Relaxed structures: amorphous Si65B35 oxynitride with 65% N

A learned potential made each cell by melting and quenching, and DFT then relaxed it at 0 K.

A cell of the glass, with its volume free (B14N36O19Si26), relaxed in r2SCAN+rVV10:
95
Lattice="10.2482 0 0 0 10.2482 0 0 0 10.2482" pbc="T T T"
N 0.232 0.139 0.255
Si 9.359 1.462 0.273
N 5.633 4.123 0.287
Si 3.227 8.427 0.251
O 1.733 7.77 0.467
O 9.271 8.308 0.524
Si 7.971 7.401 0.815
Si 5.114 2.646 0.877
N 0.27 5.529 0.99
O 6.672 8.386 1
Si 6.768 5.2 1.07
B 9.902 9.357 1.139
Si 9.659 4.036 1.204
N 3.55 2.163 1.358
N 7.923 3.904 1.359
O 5.418 6.034 1.625
B 7.618 2.583 1.745
N 4.138 8.402 1.73
N 8.759 1.656 1.829
N 6.298 2.049 1.969
Si 5.606 7.594 1.996
N 7.892 6.385 2.161
Si 0.903 5.512 2.584
N 9.784 9.527 2.634
O 2.408 4.894 2.721
B 3.878 1.951 2.768
O 2.102 9.747 2.754
B 6.067 0.961 2.911
N 10.185 4.054 2.911
Si 3.701 9.526 2.948
N 4.638 0.674 3.104
N 1.228 7.084 3.231
Si 8.946 0.717 3.252
Si 0.875 8.823 3.43
B 7.45 6.697 3.49
N 7.227 0.379 3.605
N 6.224 7.514 3.653
N 3.854 2.935 3.818
B 9.801 3.295 4.055
Si 3.039 4.428 4.121
N 9.616 1.845 4.427
Si 2.448 7.333 4.459
N 3.807 8.627 4.47
O 8.11 6.185 4.601
B 7.321 9.85 4.777
N 3.446 5.989 4.882
Si 5.394 8.09 5.037
N 1.424 8.651 5.083
O 8.651 9.503 5.106
Si 3.38 2.381 5.435
N 9.498 3.846 5.394
N 2.288 3.751 5.522
N 2.653 0.961 5.567
O 6.798 4.15 5.57
Si 8.233 4.943 5.621
N 6.303 9.382 5.69
Si 2.692 9.63 5.707
B 9.628 2.435 5.838
B 3.988 6.197 6.273
O 4.664 2.738 6.411
O 0.839 5.978 6.358
B 8.845 9.119 6.431
N 5.008 7.188 6.478
Si 6.152 3.194 6.718
O 9.612 8.073 6.736
Si 1.901 4.785 6.791
O 7.081 1.902 6.987
O 3.182 9.024 7.136
B 6.651 9.511 7.095
N 8.461 5.664 7.217
N 9.745 1.978 7.282
Si 9.934 6.623 7.305
N 3.305 5.636 7.402
N 8.046 9.787 7.431
Si 8.291 1.179 7.815
Si 4.478 8.279 7.764
O 1.173 4.018 7.989
O 5.725 9.276 8.075
N 6.233 4.164 8.15
Si 7.363 5.395 8.45
Si 0.588 2.667 8.581
B 3.311 6.191 8.769
O 0.217 6.702 8.808
N 1.817 1.6 9.121
N 3.929 7.463 9.158
B 5.502 3.54 9.263
O 8.145 1.281 9.43
N 4.826 2.208 9.404
O 2.483 5.568 9.666
B 1.516 0.362 9.87
Si 3.354 1.492 9.944
N 7.492 6.133 9.917
N 10.024 2.986 10.091
Si 1.138 6.381 10.097
N 2.868 10.043 10.097

A cell of the glass, with its volume free (B15N37O21Si27), relaxed in r2SCAN+rVV10:
100
Lattice="10.3783 0 0 0 10.3783 0 0 0 10.3783" pbc="T T T"
B 7.988 7.015 0.044
O 0.305 5.206 0.203
B 0.933 6.453 0.224
Si 7.66 9.622 0.433
Si 5.25 6.206 0.521
N 8.755 0.513 0.64
O 3.358 3.546 0.594
N 5.595 1.913 0.875
N 0.702 1.436 1.075
O 5.643 4.724 1.133
Si 10.35 10.246 1.128
N 4.043 10.239 1.264
Si 4.779 3.368 1.371
N 0.59 7.175 1.396
N 8.414 6.763 1.537
N 6.367 9.656 1.471
B 5.394 0.642 1.643
B 9.82 6.418 1.906
N 4.741 7.178 1.871
Si 4.878 8.872 1.948
B 1.142 8.201 2.245
B 0.783 2.116 2.284
O 2.748 5.498 2.336
N 1.023 3.526 2.399
N 0.269 9.331 2.53
B 7.853 6.841 2.801
N 4.068 3.25 2.937
B 10.183 4.144 2.857
O 10.001 5.493 2.906
N 2.426 8.168 2.888
Si 2.506 4.058 3.018
Si 3.436 6.788 2.982
O 9.109 3.324 3.241
N 5.647 0.903 3.302
N 0.263 1.468 3.528
B 9.317 1.988 3.55
N 8.185 1.104 3.734
B 6.887 1.661 3.713
N 4.534 9.147 3.738
B 3.033 9.192 3.751
Si 0.487 10.227 3.986
Si 4.799 2.297 4.12
N 7.643 6.975 4.065
B 5.686 9.959 4.124
N 6.485 2.794 4.451
N 2.165 10.083 4.498
B 8.244 10.282 4.537
O 2.177 4.134 4.616
O 3.506 6.458 4.577
O 9.503 9.821 4.894
N 6.896 9.706 4.975
N 3.556 1.835 5.201
B 3.007 0.491 5.439
Si 7.281 6.338 5.547
O 5.67 6.321 5.701
Si 2.763 3.237 5.83
Si 7.547 3.288 5.761
O 7.919 4.856 5.755
Si 4.13 5.946 5.973
O 8.944 2.482 6.177
N 4.118 4.233 6.341
Si 6.916 8.947 6.577
O 3.409 10.265 6.556
N 1.424 2.902 6.859
O 6.538 2.928 6.96
N 7.611 7.343 7.044
O 5.396 8.827 7.089
Si 10.129 2.619 7.311
O 3.356 6.591 7.281
Si 5.342 3.853 7.511
O 7.993 9.777 7.477
N 0.197 8.625 7.786
Si 4.252 9.701 7.816
B 1.256 3.986 7.864
O 6.069 5.225 7.969
N 10.226 4.187 8.064
Si 9.008 8.647 8.178
Si 7.056 6.351 8.524
N 2.376 4.392 8.649
N 10.081 1.565 8.719
Si 2.87 6.043 8.777
N 4.829 3.001 8.851
N 3.056 9.164 8.898
N 5.015 0.279 9.034
Si 1.379 8.61 8.966
O 7.326 1.665 9.125
N 8.501 5.987 9.344
N 2.62 1.506 9.435
Si 3.223 3.118 9.425
Si 5.762 1.716 9.511
Si 9.536 4.696 9.549
N 1.646 6.974 9.484
Si 1.032 1.107 9.763
O 4.098 5.988 9.799
Si 8.762 1.818 9.853
N 8.41 8.457 9.858
Si 3.55 0.06 9.995
N 6.476 6.975 10.043
N 0.938 9.783 10.172
O 8.876 3.378 10.307

A cell of the glass, with its volume free (B15N39O20Si28), relaxed in r2SCAN+rVV10:
102
Lattice="10.7784 0 0 0 10.7784 0 0 0 10.7784" pbc="T T T"
Si 3.395 2.356 0.379
Si 0.551 2.209 0.639
Si 7.033 1.617 0.815
N 3.987 0.828 0.887
N 5.415 4.881 0.88
O 5.247 9.521 0.913
N 8.349 0.469 0.972
Si 4.715 8.009 0.963
O 3.164 7.741 1.051
Si 1.904 4.66 1.321
Si 6.569 6.047 1.335
O 0.523 0.813 1.414
O 0.608 3.638 1.45
N 3.289 3.678 1.505
O 1.334 9.297 1.582
B 8.913 10.424 1.904
B 4.618 4.231 2.009
O 5.71 7.254 2
N 5.989 1.707 2.131
B 1.021 10.506 2.145
B 4.735 0.943 2.194
N 1.625 6.082 2.195
Si 2.054 7.896 2.243
O 7.682 5.523 2.348
N 9.388 9.534 2.689
N 9.73 6.659 2.931
N 5.141 4.067 3.271
B 8.492 6.072 3.289
O 4.262 0.543 3.435
Si 6.138 2.799 3.497
Si 0.513 6.105 3.522
O 3.085 8.37 3.522
O 1.207 10.723 3.485
O 7.782 3.153 3.566
Si 9.954 8.26 3.567
N 0.883 7.895 3.771
N 10.227 1.997 4.148
B 2.074 8.501 4.432
Si 8.847 2.59 4.613
B 4.855 0.726 4.702
Si 0.453 0.8 4.678
N 8.094 6.115 4.705
N 5.934 1.679 4.821
N 0.443 5.013 4.768
B 6.901 5.714 5.226
N 9.401 8.187 5.206
O 10.323 10.443 5.467
N 1.813 1.261 5.641
B 9.02 6.886 5.652
N 2.135 9.076 5.752
N 4.376 0.018 5.92
N 5.902 5.414 6.001
B 9.743 9.338 6.023
O 8.104 2.565 6.073
Si 2.696 10.613 6.14
Si 6.743 1.678 6.334
Si 0.485 5.609 6.288
O 1.696 6.665 6.437
N 9.649 6.186 6.774
N 6.907 0.008 6.906
Si 2.051 8.063 7.138
Si 1.866 1.794 7.291
Si 5.263 0.168 7.441
N 9.309 9.336 7.379
N 5.532 1.921 7.549
Si 5.929 5.781 7.58
O 2.998 2.969 7.65
O 3.594 7.801 7.689
N 2.294 0.182 7.84
O 0.433 2.219 7.897
Si 8.176 10.438 7.974
N 0.658 5.104 8.105
O 8.805 1.206 8.237
N 6.284 7.291 8.226
Si 4.529 3.043 8.27
Si 9.947 5.983 8.417
N 1.07 8.7 8.363
B 1.305 10.133 8.544
N 5.537 4.519 8.601
Si 4.783 8.267 8.653
Si 10.269 1.341 8.911
Si 10.034 9.03 8.929
N 4.822 9.992 8.857
B 1.378 5.016 9.223
N 0.156 10.608 9.301
N 8.995 5.075 9.55
N 9.645 7.326 9.459
N 8.302 9.73 9.556
B 6.331 7.151 9.733
N 4.492 2.826 9.957
B 8.628 6.478 10.053
Si 8.815 3.552 10.178
N 5.024 7.507 10.152
N 6.518 0.611 10.325
N 10.038 2.421 10.282
Si 5.729 3.966 10.285
O 1.866 5.085 10.387
O 1.909 2.195 10.499
B 7.771 10.61 10.495
Si 5.018 10.665 10.547
N 7.328 6.668 10.643
N 7.306 3.162 10.732

A cell of the glass, with its volume free (B15N37O21Si27), relaxed in r2SCAN+rVV10:
100
Lattice="10.4777 0 0 0 10.4777 0 0 0 10.4777" pbc="T T T"
Si 1.238 6.481 0.199
Si 5.441 0.789 0.305
Si 0.238 3.631 0.449
N 7.655 5.861 0.619
Si 8.349 4.292 0.664
Si 2.39 8.984 0.749
O 1.019 9.892 0.791
O 0.688 2.149 0.937
N 5.613 2.394 0.925
N 4.939 5.139 0.904
O 7.427 8.434 1.387
O 4.966 10.442 1.611
Si 1.073 0.777 1.714
N 9.825 4.517 1.693
N 1.001 6.713 1.846
N 7.883 3.273 2.049
Si 7.718 6.925 1.968
O 2.602 1.047 2.23
O 3.003 8.962 2.261
Si 6.316 2.723 2.486
B 10.33 5.865 2.462
Si 5.071 5.41 2.593
Si 3.695 10.391 2.629
B 9.079 3.644 2.738
N 9.138 6.734 2.837
N 6.257 6.69 2.909
O 0.155 0.44 2.993
O 5.577 3.973 3.227
Si 1.963 6.295 3.229
N 3.595 5.735 3.338
O 6.257 1.455 3.467
N 0.657 5.307 3.632
N 9.646 3.424 4.029
O 4.201 0.054 4.126
B 9.263 7.467 4.096
Si 6.437 7.645 4.335
B 0.361 4.196 4.363
N 10.367 8.398 4.436
Si 0.234 10.135 4.436
Si 5.721 0.374 4.574
N 2.221 7.205 4.723
N 6.582 9.381 4.671
B 1.34 8.32 4.774
O 1.745 9.665 4.905
Si 3.671 6.302 4.973
N 8.114 7.272 4.983
N 5.076 7.234 5.298
Si 9.405 2.46 5.418
N 9.985 0.795 5.456
N 7.872 1.777 5.548
O 1.063 3.726 5.48
B 8.62 0.558 5.828
B 7.113 9.218 6.038
O 5.626 0.965 6.119
N 3.655 4.989 6.163
B 4.423 3.73 6.434
O 8.152 9.958 6.495
B 5.625 7.302 6.616
Si 6.676 2.112 6.684
N 5.888 3.674 6.69
Si 8.164 7.142 6.694
O 3.757 2.613 6.853
N 6.744 8.142 6.942
N 9.536 3.214 6.995
Si 0.591 3.952 7.026
O 7.789 5.634 7.267
O 0.61 5.524 7.41
B 3.946 5.686 7.417
N 9.576 7.521 7.549
N 5.251 6.304 7.568
Si 6.382 4.981 7.714
B 0.032 6.546 8.077
N 7.519 1.719 8.222
N 1.506 3.164 8.218
O 3.485 8.775 8.281
N 2.489 0.797 8.388
B 1.294 1.651 8.418
Si 3.813 1.938 8.359
Si 9.145 2.381 8.49
O 10.441 1.303 8.634
N 3.219 5.809 8.616
B 3.059 9.967 8.887
B 6.625 0.87 8.977
N 5.175 1.119 9.011
B 9.394 7.752 8.996
Si 2.456 4.3 9.173
Si 3.87 7.417 9.282
N 6.241 4.538 9.359
N 3.715 3.22 9.532
N 0.04 6.934 9.505
O 8.308 8.331 9.501
N 9.26 3.44 9.91
N 5.579 7.576 9.996
N 6.827 10.436 10.136
Si 6.976 8.748 10.325
O 3.305 9.97 10.259
Si 5.081 3.698 10.418
N 1.443 4.748 10.449
Si 6.091 5.963 10.387
N 2.608 7.501 10.459

A cell of the glass, with its volume free (B15N39O20Si28), relaxed in r2SCAN+rVV10:
102
Lattice="10.5977 0 0 0 10.5977 0 0 0 10.5977" pbc="T T T"
N 9.737 1.755 0.328
B 2.811 8.418 0.314
Si 0.759 2.215 0.405
N 5.265 6.118 0.436
N 1.655 9.283 0.353
N 7.611 4.824 0.662
Si 6.972 6.525 0.765
N 7.566 1.139 0.936
Si 3.622 5.762 0.93
Si 10.587 9.062 0.892
N 5.179 0.335 1.223
N 2.701 7.218 1.168
B 6.15 1.356 1.344
B 8.686 2.013 1.301
O 10.546 7.495 1.267
N 5.856 2.742 1.865
O 1.057 2.38 1.952
Si 7.245 3.829 1.98
N 3.308 4.529 2.134
N 7.333 7.443 2.096
Si 1.251 7.116 2.161
O 10.3 9.916 2.225
O 8.599 2.927 2.29
Si 4.386 3.204 2.683
O 0.999 5.605 2.652
N 3.464 1.767 3.171
N 6.992 4.894 3.236
Si 1.762 1.89 3.292
Si 2.088 4.692 3.422
Si 7.594 6.518 3.408
N 1.291 8.132 3.583
Si 0.438 9.683 3.649
O 1.119 0.546 3.924
O 1.572 3.305 4.106
B 4.03 0.939 4.198
N 4.624 3.957 4.189
O 7.651 0.65 4.322
O 8.958 6.336 4.327
O 3.461 10.324 4.532
Si 5.98 4.936 4.566
O 9.916 9.508 4.787
B 8.491 1.473 4.929
N 2.216 5.577 4.989
N 6.521 6.559 4.972
Si 1.828 7.33 5.038
N 5.119 1.384 5.076
O 3.354 7.846 5.289
N 5.783 9.259 5.295
Si 6.394 0.265 5.368
Si 4.907 3.028 5.648
Si 4.081 9.257 5.574
N 9.195 2.187 5.715
B 2.697 4.631 5.881
Si 8.293 6.08 5.885
N 6.248 4.024 5.954
Si 6.54 7.938 6.097
Si 9.712 8.654 6.136
O 9.172 4.77 6.339
N 0.658 7.698 6.296
N 8.269 7.799 6.288
N 3.385 3.645 6.483
N 7.091 0.428 6.899
Si 9.02 3.245 6.998
O 3.803 9.476 7.181
O 7.324 5.774 7.341
N 9.449 9.849 7.387
B 3.646 2.586 7.526
B 8.272 0.023 7.594
N 5.681 7.652 7.647
N 5.119 2.584 7.703
Si 6.321 4.059 7.651
N 2.707 1.608 7.785
Si 1.105 7.008 7.834
B 1.895 0.658 8.014
N 7.577 2.969 8.033
O 10.325 3.103 7.984
B 6.261 6.373 8.02
Si 6.485 1.514 8.145
N 1.387 5.335 8.212
N 2.809 7.148 8.263
Si 4.11 8.286 8.282
N 5.62 5.269 8.653
N 1.235 10.22 8.678
B 2.639 5.782 8.838
N 10.425 7.629 8.824
Si 10.304 9.347 8.759
O 8.097 0.625 8.879
Si 0.274 4.272 8.964
O 5.608 0.435 9.111
B 9.386 6.729 9.393
N 9.619 5.277 9.477
B 4.839 5.462 9.809
N 3.414 5.182 9.884
N 8.029 6.807 9.967
N 3.98 8.928 9.96
B 1.668 10.426 10.07
O 1.048 3.568 10.202
B 8.404 5.348 10.237
N 9.574 9.671 10.28
Si 8.684 0.523 10.403
Si 4.94 10.3 10.376
O 1.833 1.083 10.524
